Relaxed structures from a DFT study of tricarbonyl(2,3-dimethylbutadiene)ruthenium adsorbed on bare TiN(100)

They can include metastable forms and reference structures, such as a clean host or a free molecule. Learned potentials proposed many of the starting structures, and made any amorphous part.

A slab (C9H10N52O3RuTi52), relaxed in r2SCAN+rVV10 with the first 52 atoms held:
127
Lattice="10.77 0 0 0 10.77 0 0 0 27" pbc="T T F"
N 0 0 5
Ti 2.071 0.414 5
N 4.142 0.828 5
Ti 6.213 1.243 5
N 8.285 1.657 5
Ti 10.356 2.071 5
N 1.657 2.485 5
Ti 3.728 2.9 5
N 5.799 3.314 5
Ti 7.87 3.728 5
N 9.941 4.142 5
Ti 1.243 4.557 5
N 3.314 4.971 5
Ti 5.385 5.385 5
N 7.456 5.799 5
Ti 9.527 6.213 5
N 0.828 6.628 5
Ti 2.9 7.042 5
N 4.971 7.456 5
Ti 7.042 7.87 5
N 9.113 8.285 5
Ti 0.414 8.699 5
N 2.485 9.113 5
Ti 4.557 9.527 5
N 6.628 9.941 5
Ti 8.699 10.356 5
Ti 0 0 7.112
N 2.071 0.414 7.112
Ti 4.142 0.828 7.112
N 6.213 1.243 7.112
Ti 8.285 1.657 7.112
N 10.356 2.071 7.112
Ti 1.657 2.485 7.112
N 3.728 2.9 7.112
Ti 5.799 3.314 7.112
N 7.87 3.728 7.112
Ti 9.941 4.142 7.112
N 1.243 4.557 7.112
Ti 3.314 4.971 7.112
N 5.385 5.385 7.112
Ti 7.456 5.799 7.112
N 9.527 6.213 7.112
Ti 0.828 6.628 7.112
N 2.9 7.042 7.112
Ti 4.971 7.456 7.112
N 7.042 7.87 7.112
Ti 9.113 8.285 7.112
N 0.414 8.699 7.112
Ti 2.485 9.113 7.112
N 4.557 9.527 7.112
Ti 6.628 9.941 7.112
N 8.699 10.356 7.112
Ti 2.05 0.403 9.23
N 4.138 0.828 9.235
Ti 6.216 1.254 9.214
N 8.284 1.657 9.24
Ti 10.354 2.046 9.223
N 1.655 2.481 9.238
Ti 3.728 2.898 9.222
N 5.801 3.321 9.237
Ti 7.871 3.76 9.227
N 9.943 4.146 9.242
Ti 1.237 4.556 9.219
N 3.317 4.97 9.235
Ti 5.402 5.393 9.226
N 7.462 5.806 9.242
Ti 9.524 6.253 9.239
N 0.829 6.624 9.249
Ti 2.89 7.039 9.217
N 4.977 7.46 9.239
Ti 7.081 7.869 9.226
Ti 0.381 8.689 9.241
N 2.477 9.107 9.24
Ti 4.555 9.529 9.212
N 6.629 9.943 9.24
Ti 8.714 10.318 9.224
N 10.767 10.763 9.242
N 9.114 8.285 9.287
Ti 4.14 0.834 11.225
Ti 8.278 1.667 11.221
Ti 1.656 2.478 11.228
Ti 5.802 3.321 11.23
Ti 9.945 4.13 11.224
Ti 3.318 4.964 11.223
Ti 4.961 7.455 11.221
Ti 2.497 9.117 11.225
Ti 6.616 9.95 11.219
Ti 7.459 5.818 11.323
N 9.575 6.182 11.315
Ti 0.852 6.611 11.279
N 6.999 7.906 11.31
N 0.462 8.668 11.315
N 8.647 10.385 11.31
Ti 10.755 10.763 11.323
N 2.077 0.412 11.367
N 6.207 1.253 11.377
N 10.351 2.074 11.359
N 3.729 2.898 11.378
N 7.873 3.727 11.366
N 1.252 4.537 11.357
N 5.379 5.388 11.361
N 2.917 7.038 11.359
N 4.551 9.533 11.377
Ti 9.102 8.296 11.692
C 8.316 7.022 13.437
C 9.98 9.509 13.431
O 10.571 10.574 13.448
O 7.562 6.066 13.451
O 0.989 6.516 13.776
C 0.11 7.102 14.278
H 7.195 0.158 14.558
Ru 9.346 8.136 14.62
H 5.988 9.202 14.553
H 8.73 0.863 15.087
H 5.858 7.51 15.058
C 7.887 0.245 15.398
C 6.142 8.512 15.384
C 7.554 8.509 15.894
C 8.375 9.686 15.898
H 7.366 0.776 16.201
H 7.622 6.383 16.177
H 5.456 8.803 16.186
H 10.393 10.355 16.186
C 8.173 7.303 16.341
C 9.72 9.52 16.345
H 8.826 7.3 17.203
H 9.95 8.902 17.203

A slab (C9H10N52O3RuTi52), relaxed in r2SCAN+rVV10 with the first 52 atoms held:
127
Lattice="10.77 0 0 0 10.77 0 0 0 27" pbc="T T F"
N 0 0 5
Ti 2.071 0.414 5
N 4.142 0.828 5
Ti 6.213 1.243 5
N 8.285 1.657 5
Ti 10.356 2.071 5
N 1.657 2.485 5
Ti 3.728 2.9 5
N 5.799 3.314 5
Ti 7.87 3.728 5
N 9.941 4.142 5
Ti 1.243 4.557 5
N 3.314 4.971 5
Ti 5.385 5.385 5
N 7.456 5.799 5
Ti 9.527 6.213 5
N 0.828 6.628 5
Ti 2.9 7.042 5
N 4.971 7.456 5
Ti 7.042 7.87 5
N 9.113 8.285 5
Ti 0.414 8.699 5
N 2.485 9.113 5
Ti 4.557 9.527 5
N 6.628 9.941 5
Ti 8.699 10.356 5
Ti 0 0 7.112
N 2.071 0.414 7.112
Ti 4.142 0.828 7.112
N 6.213 1.243 7.112
Ti 8.285 1.657 7.112
N 10.356 2.071 7.112
Ti 1.657 2.485 7.112
N 3.728 2.9 7.112
Ti 5.799 3.314 7.112
N 7.87 3.728 7.112
Ti 9.941 4.142 7.112
N 1.243 4.557 7.112
Ti 3.314 4.971 7.112
N 5.385 5.385 7.112
Ti 7.456 5.799 7.112
N 9.527 6.213 7.112
Ti 0.828 6.628 7.112
N 2.9 7.042 7.112
Ti 4.971 7.456 7.112
N 7.042 7.87 7.112
Ti 9.113 8.285 7.112
N 0.414 8.699 7.112
Ti 2.485 9.113 7.112
N 4.557 9.527 7.112
Ti 6.628 9.941 7.112
N 8.699 10.356 7.112
Ti 2.053 0.406 9.23
N 4.139 0.828 9.236
Ti 6.217 1.252 9.215
N 8.284 1.655 9.242
Ti 10.355 2.043 9.226
N 1.655 2.48 9.239
Ti 3.728 2.899 9.223
N 5.801 3.319 9.239
Ti 7.871 3.756 9.226
N 9.942 4.144 9.241
Ti 1.239 4.547 9.216
N 3.317 4.971 9.236
Ti 5.404 5.393 9.23
N 7.459 5.804 9.243
Ti 9.511 6.254 9.226
N 0.826 6.627 9.239
Ti 2.9 7.041 9.214
N 4.979 7.46 9.241
Ti 7.08 7.869 9.23
Ti 0.376 8.701 9.229
N 2.477 9.109 9.241
Ti 4.557 9.529 9.214
N 6.63 9.943 9.242
Ti 8.714 10.316 9.227
N 10.767 10.765 9.243
N 9.113 8.285 9.277
Ti 4.142 0.831 11.226
Ti 8.281 1.667 11.225
Ti 1.655 2.479 11.231
Ti 5.801 3.319 11.232
Ti 9.947 4.132 11.224
Ti 3.315 4.968 11.225
Ti 0.834 6.623 11.219
Ti 4.961 7.455 11.226
Ti 2.496 9.113 11.226
Ti 6.617 9.95 11.224
Ti 7.467 5.809 11.327
N 9.572 6.191 11.313
N 7.004 7.903 11.319
N 0.45 8.668 11.315
N 8.652 10.378 11.317
Ti 10.764 10.757 11.326
N 2.078 0.411 11.367
N 6.208 1.252 11.373
N 10.352 2.074 11.364
N 3.728 2.9 11.379
N 7.875 3.726 11.364
N 1.249 4.547 11.373
N 5.378 5.388 11.366
N 2.905 7.037 11.375
N 4.55 9.531 11.375
Ti 9.112 8.284 11.728
O 7.628 6.021 13.451
C 8.282 7.05 13.482
C 9.923 9.534 13.484
O 10.617 10.536 13.451
H 0.613 5.528 14.016
H 1.77 7.267 14.016
H 9.872 4.791 14.574
H 1.857 8.947 14.573
Ru 9.159 8.254 14.684
C 10.756 5.35 14.891
C 1.687 7.915 14.891
C 7.618 9.26 15.172
O 6.678 9.865 15.444
H 0.551 4.707 15.573
C 10.343 6.608 15.598
H 2.499 7.648 15.574
C 0.367 7.805 15.598
H 8.41 5.846 16.131
H 0.316 9.883 16.131
C 9.089 6.679 16.275
C 10.583 8.932 16.275
H 8.998 7.183 17.228
H 10.085 8.819 17.228

A slab (C9H10N52O3RuTi52), relaxed in r2SCAN+rVV10 with the first 52 atoms held:
127
Lattice="10.77 0 0 0 10.77 0 0 0 27" pbc="T T F"
N 0 0 5
Ti 2.071 0.414 5
N 4.142 0.828 5
Ti 6.213 1.243 5
N 8.285 1.657 5
Ti 10.356 2.071 5
N 1.657 2.485 5
Ti 3.728 2.9 5
N 5.799 3.314 5
Ti 7.87 3.728 5
N 9.941 4.142 5
Ti 1.243 4.557 5
N 3.314 4.971 5
Ti 5.385 5.385 5
N 7.456 5.799 5
Ti 9.527 6.213 5
N 0.828 6.628 5
Ti 2.9 7.042 5
N 4.971 7.456 5
Ti 7.042 7.87 5
N 9.113 8.285 5
Ti 0.414 8.699 5
N 2.485 9.113 5
Ti 4.557 9.527 5
N 6.628 9.941 5
Ti 8.699 10.356 5
Ti 0 0 7.112
N 2.071 0.414 7.112
Ti 4.142 0.828 7.112
N 6.213 1.243 7.112
Ti 8.285 1.657 7.112
N 10.356 2.071 7.112
Ti 1.657 2.485 7.112
N 3.728 2.9 7.112
Ti 5.799 3.314 7.112
N 7.87 3.728 7.112
Ti 9.941 4.142 7.112
N 1.243 4.557 7.112
Ti 3.314 4.971 7.112
N 5.385 5.385 7.112
Ti 7.456 5.799 7.112
N 9.527 6.213 7.112
Ti 0.828 6.628 7.112
N 2.9 7.042 7.112
Ti 4.971 7.456 7.112
N 7.042 7.87 7.112
Ti 9.113 8.285 7.112
N 0.414 8.699 7.112
Ti 2.485 9.113 7.112
N 4.557 9.527 7.112
Ti 6.628 9.941 7.112
N 8.699 10.356 7.112
N 0 -0.001 9.24
Ti 2.073 0.413 9.22
N 4.143 0.828 9.239
Ti 6.214 1.244 9.221
N 8.285 1.657 9.24
Ti 10.356 2.07 9.22
N 1.657 2.485 9.239
Ti 3.729 2.9 9.221
N 5.8 3.315 9.24
Ti 7.869 3.735 9.225
N 9.941 4.143 9.239
Ti 1.241 4.556 9.219
N 3.315 4.971 9.239
Ti 5.391 5.387 9.227
N 7.455 5.8 9.238
Ti 9.52 6.219 9.233
N 0.827 6.627 9.24
Ti 2.9 7.042 9.22
N 4.972 7.457 9.234
Ti 7.048 7.867 9.228
N 9.113 8.285 9.237
Ti 0.409 8.697 9.226
N 2.485 9.112 9.24
Ti 4.56 9.527 9.225
N 6.629 9.941 9.234
Ti 8.699 10.348 9.227
Ti 0.001 0.002 11.23
Ti 4.142 0.828 11.23
Ti 8.285 1.657 11.229
Ti 1.658 2.486 11.23
Ti 5.8 3.312 11.231
Ti 9.945 4.136 11.228
Ti 3.315 4.97 11.23
Ti 0.837 6.626 11.228
Ti 4.968 7.455 11.226
Ti 2.485 9.113 11.23
Ti 6.629 9.945 11.226
Ti 7.449 5.8 11.253
Ti 9.111 8.291 11.254
N 2.072 0.414 11.383
N 6.213 1.245 11.384
N 10.358 2.071 11.383
N 3.728 2.899 11.383
N 7.872 3.724 11.383
N 1.244 4.555 11.381
N 5.38 5.383 11.384
N 9.536 6.208 11.372
N 2.899 7.041 11.384
N 7.035 7.875 11.353
N 0.419 8.7 11.382
N 4.556 9.528 11.387
N 8.698 10.362 11.384
H 8.332 5.843 13.487
H 9.415 7.462 13.464
H 4.818 7.592 13.791
H 6.355 9.981 13.769
C 7.521 5.93 14.21
C 9.03 8.2 14.167
H 9.655 9.077 14.294
H 6.957 5.018 14.37
C 6.832 7.173 14.414
C 7.62 8.359 14.388
C 7.006 9.709 14.614
C 5.357 7.22 14.676
H 7.773 10.477 14.702
H 4.967 6.227 14.898
H 5.095 7.894 15.492
H 6.369 9.741 15.498
Ru 8.445 6.986 15.927
O 0.234 5.308 16
C 10.045 5.933 16.012
C 7.398 6.043 17.215
C 8.926 8.353 17.169
O 9.216 9.198 17.887
O 6.749 5.466 17.961

A slab (C9H10N52O3RuTi52), relaxed in rev-vdW-DF2 with the first 52 atoms held:
127
Lattice="10.7851 0 0 0 10.7851 0 0 0 27.0378" pbc="T T F"
N 0 0 5.007
Ti 2.074 0.415 5.007
N 4.148 0.829 5.007
Ti 6.222 1.245 5.007
N 8.297 1.659 5.007
Ti 10.37 2.074 5.007
N 1.659 2.489 5.007
Ti 3.733 2.904 5.007
N 5.807 3.319 5.007
Ti 7.881 3.733 5.007
N 9.955 4.148 5.007
Ti 1.245 4.563 5.007
N 3.319 4.978 5.007
Ti 5.393 5.393 5.007
N 7.466 5.807 5.007
Ti 9.54 6.222 5.007
N 0.829 6.637 5.007
Ti 2.904 7.052 5.007
N 4.978 7.466 5.007
Ti 7.052 7.881 5.007
N 9.126 8.297 5.007
Ti 0.415 8.711 5.007
N 2.489 9.126 5.007
Ti 4.563 9.54 5.007
N 6.637 9.955 5.007
Ti 8.711 10.37 5.007
Ti 0 0 7.122
N 2.074 0.415 7.122
Ti 4.148 0.829 7.122
N 6.222 1.245 7.122
Ti 8.297 1.659 7.122
N 10.37 2.074 7.122
Ti 1.659 2.489 7.122
N 3.733 2.904 7.122
Ti 5.807 3.319 7.122
N 7.881 3.733 7.122
Ti 9.955 4.148 7.122
N 1.245 4.563 7.122
Ti 3.319 4.978 7.122
N 5.393 5.393 7.122
Ti 7.466 5.807 7.122
N 9.54 6.222 7.122
Ti 0.829 6.637 7.122
N 2.904 7.052 7.122
Ti 4.978 7.466 7.122
N 7.052 7.881 7.122
Ti 9.126 8.297 7.122
N 0.415 8.711 7.122
Ti 2.489 9.126 7.122
N 4.563 9.54 7.122
Ti 6.637 9.955 7.122
N 8.711 10.37 7.122
Ti 2.054 0.405 9.238
N 4.144 0.829 9.248
Ti 6.224 1.254 9.223
Ti 10.37 2.05 9.232
Ti 3.733 2.902 9.23
Ti 7.881 3.762 9.235
Ti 1.241 4.561 9.226
N 3.322 4.977 9.248
Ti 5.41 5.399 9.235
Ti 9.534 6.26 9.246
Ti 2.897 7.049 9.225
Ti 7.089 7.88 9.237
Ti 0.382 8.704 9.25
Ti 4.561 9.543 9.222
Ti 8.726 10.333 9.235
N 8.295 1.658 9.252
N 1.657 2.485 9.251
N 5.809 3.324 9.251
N 9.957 4.151 9.253
N 7.471 5.813 9.252
N 0.829 6.634 9.261
N 4.984 7.471 9.251
N 9.127 8.296 9.305
N 2.481 9.12 9.253
N 6.639 9.957 9.253
N 10.782 10.778 9.252
Ti 4.145 0.833 11.239
Ti 8.29 1.668 11.234
Ti 1.659 2.483 11.242
Ti 5.809 3.323 11.243
Ti 9.959 4.137 11.236
Ti 3.323 4.973 11.238
Ti 4.97 7.467 11.235
Ti 2.498 9.127 11.239
Ti 6.624 9.965 11.235
Ti 7.466 5.818 11.329
N 9.589 6.192 11.333
Ti 0.853 6.62 11.28
N 7.011 7.915 11.33
N 0.459 8.68 11.335
N 8.662 10.397 11.329
Ti 10.774 10.783 11.33
N 2.08 0.412 11.382
N 6.216 1.254 11.392
N 10.366 2.077 11.373
N 3.734 2.902 11.392
N 7.884 3.731 11.379
N 1.254 4.546 11.374
N 5.386 5.394 11.376
N 2.919 7.047 11.375
N 4.557 9.546 11.392
Ti 9.115 8.303 11.689
O 7.575 6.051 13.47
C 8.328 7.017 13.46
C 9.988 9.532 13.463
O 10.583 10.601 13.472
O 1.024 6.519 13.928
C 0.117 7.121 14.367
H 7.069 0.099 14.599
Ru 9.338 8.154 14.647
H 5.918 9.109 14.602
H 8.602 0.858 15.103
H 5.851 7.403 15.116
C 7.779 0.208 15.432
C 6.111 8.421 15.438
C 7.533 8.469 15.928
C 8.317 9.677 15.926
H 7.253 0.729 16.25
H 7.682 6.334 16.214
H 10.326 10.412 16.209
H 5.423 8.694 16.256
C 8.201 7.282 16.375
C 9.673 9.552 16.372
H 8.86 7.301 17.243
H 9.924 8.946 17.242

A slab (C9H10N52O3RuTi52), relaxed in vdW-DF2 with the first 52 atoms held:
127
Lattice="11.0371 0 0 0 11.0371 0 0 0 27.6696" pbc="T T F"
N 0 0 5.124
Ti 2.122 0.424 5.124
N 4.245 0.849 5.124
Ti 6.367 1.274 5.124
N 8.491 1.698 5.124
Ti 10.613 2.122 5.124
N 1.698 2.547 5.124
Ti 3.821 2.972 5.124
N 5.943 3.396 5.124
Ti 8.065 3.821 5.124
N 10.188 4.245 5.124
Ti 1.274 4.67 5.124
N 3.396 5.094 5.124
Ti 5.519 5.519 5.124
N 7.641 5.943 5.124
Ti 9.763 6.367 5.124
N 0.849 6.792 5.124
Ti 2.972 7.217 5.124
N 5.094 7.641 5.124
Ti 7.217 8.065 5.124
N 9.339 8.491 5.124
Ti 0.424 8.915 5.124
N 2.547 9.339 5.124
Ti 4.67 9.763 5.124
N 6.792 10.188 5.124
Ti 8.915 10.613 5.124
Ti 0 0 7.288
N 2.122 0.424 7.288
Ti 4.245 0.849 7.288
N 6.367 1.274 7.288
Ti 8.491 1.698 7.288
N 10.613 2.122 7.288
Ti 1.698 2.547 7.288
N 3.821 2.972 7.288
Ti 5.943 3.396 7.288
N 8.065 3.821 7.288
Ti 10.188 4.245 7.288
N 1.274 4.67 7.288
Ti 3.396 5.094 7.288
N 5.519 5.519 7.288
Ti 7.641 5.943 7.288
N 9.763 6.367 7.288
Ti 0.849 6.792 7.288
N 2.972 7.217 7.288
Ti 5.094 7.641 7.288
N 7.217 8.065 7.288
Ti 9.339 8.491 7.288
N 0.424 8.915 7.288
Ti 2.547 9.339 7.288
N 4.67 9.763 7.288
Ti 6.792 10.188 7.288
N 8.915 10.613 7.288
Ti 6.373 1.286 9.441
Ti 3.82 2.972 9.448
Ti 1.268 4.659 9.44
Ti 2.969 7.215 9.438
Ti 4.67 9.765 9.439
Ti 2.099 0.417 9.459
N 4.242 0.848 9.476
N 8.49 1.697 9.482
Ti 10.613 2.088 9.457
N 1.695 2.542 9.479
N 5.945 3.401 9.479
Ti 8.065 3.857 9.457
N 10.187 4.247 9.484
N 3.398 5.096 9.477
Ti 5.541 5.526 9.46
N 7.644 5.947 9.48
Ti 9.741 6.42 9.466
N 0.846 6.791 9.481
N 5.101 7.645 9.481
Ti 7.267 8.059 9.467
N 9.339 8.49 9.486
Ti 0.374 8.921 9.469
N 2.538 9.335 9.483
N 6.795 10.189 9.476
Ti 8.938 10.561 9.463
N 11.035 11.033 9.48
Ti 4.243 0.848 11.508
Ti 8.482 1.713 11.504
Ti 1.7 2.547 11.515
Ti 5.942 3.397 11.515
Ti 10.195 4.232 11.508
Ti 3.396 5.095 11.51
Ti 0.855 6.786 11.504
Ti 5.08 7.642 11.506
Ti 2.558 9.338 11.509
Ti 6.788 10.192 11.495
Ti 11.033 0.003 11.616
N 2.13 0.422 11.639
N 6.362 1.282 11.645
N 10.607 2.126 11.64
N 3.82 2.972 11.646
N 8.069 3.817 11.64
N 1.279 4.662 11.642
N 5.51 5.522 11.641
Ti 7.641 5.945 11.617
N 9.808 6.353 11.598
N 2.977 7.214 11.644
N 7.187 8.099 11.593
N 0.454 8.881 11.597
N 4.664 9.768 11.645
N 8.87 10.629 11.593
Ti 9.339 8.492 12.089
O 7.826 6.226 13.817
O 10.845 10.76 13.814
C 8.514 7.238 13.898
C 10.177 9.733 13.89
H 7.045 0.297 14.484
H 5.85 9.565 14.482
H 8.5 1.074 15.127
H 5.665 7.93 15.133
Ru 9.269 8.54 15.15
C 7.621 0.481 15.392
C 5.892 8.966 15.393
C 10.821 7.51 15.765
H 7.001 1.094 16.056
O 0.709 6.904 16.112
C 7.229 9.048 16.112
H 5.094 9.319 16.055
C 8.042 10.247 16.111
H 9.966 0 16.67
H 7.207 6.969 16.675
C 7.731 7.908 16.806
C 9.287 10.203 16.803
H 8.27 8.002 17.737
H 9.4 9.669 17.735
